Relaxed point defects in Nb2C (P-3m1)

Each is one defect in a periodic cell, named by the atoms that it adds and removes. Nearby atoms may have rearranged, and its site needn't be the most stable one. Unless it was free, the lattice is the bulk crystal's, which may come from another functional.

Pb in place of one Nb atom (C18Nb35Pb), relaxed in r2SCAN:
54
Lattice="-9.3998 0 0 4.6999 -8.1405 0 0 0 9.9658" pbc="T T T"
Nb -1.584 -6.323 1.215
Nb 1.584 -6.323 1.215
Nb -6.265 -3.637 1.215
Nb -3.134 -3.637 1.215
Nb -7.849 -0.894 1.215
Nb -4.7 -0.904 1.232
Nb -1.551 -0.894 1.215
Nb 0 -3.618 1.256
Pb -4.7 -6.331 1.643
Nb 0 -7.23 3.729
Nb -1.57 -4.524 3.73
Nb 1.57 -4.524 3.73
Nb -6.272 -1.812 3.729
Nb -3.128 -1.812 3.729
Nb 0 -1.806 3.73
Nb -3.083 -7.265 3.801
Nb 3.083 -7.265 3.801
Nb -4.7 -4.465 3.801
C -4.7 -8.138 5.001
C -6.264 -5.428 5.001
C -3.136 -5.428 5.001
C 0 -5.43 4.975
C -7.831 -2.712 4.975
C -4.7 -2.697 4.997
C -1.569 -2.712 4.975
C -6.252 -0.008 4.997
C -3.148 -0.008 4.997
Nb -4.7 -6.331 6.236
Nb -1.564 -6.327 6.235
Nb 1.564 -6.327 6.235
Nb -6.272 -3.617 6.235
Nb -3.128 -3.617 6.235
Nb 0 -3.618 6.201
Nb -7.835 -0.909 6.235
Nb -4.7 -0.904 6.22
Nb -1.565 -0.909 6.235
Nb -3.158 -7.222 8.718
Nb 0 -7.24 8.721
Nb 3.158 -7.222 8.718
Nb -4.7 -4.551 8.718
Nb -1.537 -4.506 8.685
Nb 1.537 -4.506 8.685
Nb -6.263 -1.807 8.721
Nb -3.137 -1.807 8.721
Nb 0 -1.843 8.685
C -3.047 -5.377 9.873
C 3.047 -5.377 9.873
C 0 -0.099 9.873
C -1.571 -8.138 9.958
C 1.571 -8.138 9.958
C 0 -5.427 9.957
C -4.7 -2.718 9.958
C -1.566 -2.714 9.957
C 1.566 -2.714 9.957
